Relaxed point defects in Sr2Mn2O5 (Pbam)

Each is one defect in a periodic cell, named by the atoms that it adds and removes. Nearby atoms may have rearranged, and its site needn't be the most stable one. Unless it was free, the lattice is the bulk crystal's, which may come from another functional.

One interstitial O atom (Mn8O21Sr8), relaxed in r2SCAN+U with the lattice free:
37
Lattice="0 0 -7.6206 -0.0027 10.8421 0 5.4871 -10.8435 0" pbc="T T T"
Mn 4.153 -6.761 -7.614
O 5.351 -2.817 -7.616
O 2.691 -2.629 -7.613
Mn 4.041 -1.329 -7.615
O 2.741 -0.007 -7.612
O 5.484 -0.007 -7.617
Mn 1.442 1.316 -7.615
O 2.792 2.616 -7.613
O 0.132 2.804 -7.616
O 2.74 5.415 -7.613
Mn 1.33 6.748 -7.614
Sr 1.255 -1.395 -5.779
Sr 4.229 1.382 -5.779
O 4.332 -6.562 -5.736
Sr 3.946 -3.958 -5.71
O 4.035 -1.271 -5.71
O 1.448 1.258 -5.71
Sr 1.537 3.945 -5.71
O 1.151 6.549 -5.736
Mn 4.153 -6.758 -3.804
O 5.339 -2.996 -3.803
O 2.594 -2.474 -3.806
Mn 4.12 -1.378 -3.804
Mn 1.363 1.365 -3.804
O 2.889 2.461 -3.806
O 0.144 2.983 -3.803
O 2.74 5.415 -3.806
Mn 1.331 6.746 -3.804
O -0.003 10.836 -3.802
O 4.328 -6.56 -1.873
Sr 3.945 -3.959 -1.898
O 4.029 -1.271 -1.899
O 1.454 1.258 -1.899
Sr 1.538 3.946 -1.898
O 1.155 6.548 -1.873
Sr 1.255 -1.395 -1.83
Sr 4.229 1.383 -1.83
